Relaxed crystal structures

W4CrCo6Si (R-3m), relaxed in PBEsol:
{"group": "R-3m", "cell": {"a": 4.701, "c": 22.195}, "sites": [["Si", "3a", 0, 0, 0], ["Cr", "3b", 0, 0, 0.5], ["W", "6c", 0, 0, 0.1887], ["W", "6c", 0, 0, 0.3124], ["Co", "18h", 0.5, 0.5, 0.2496]]}
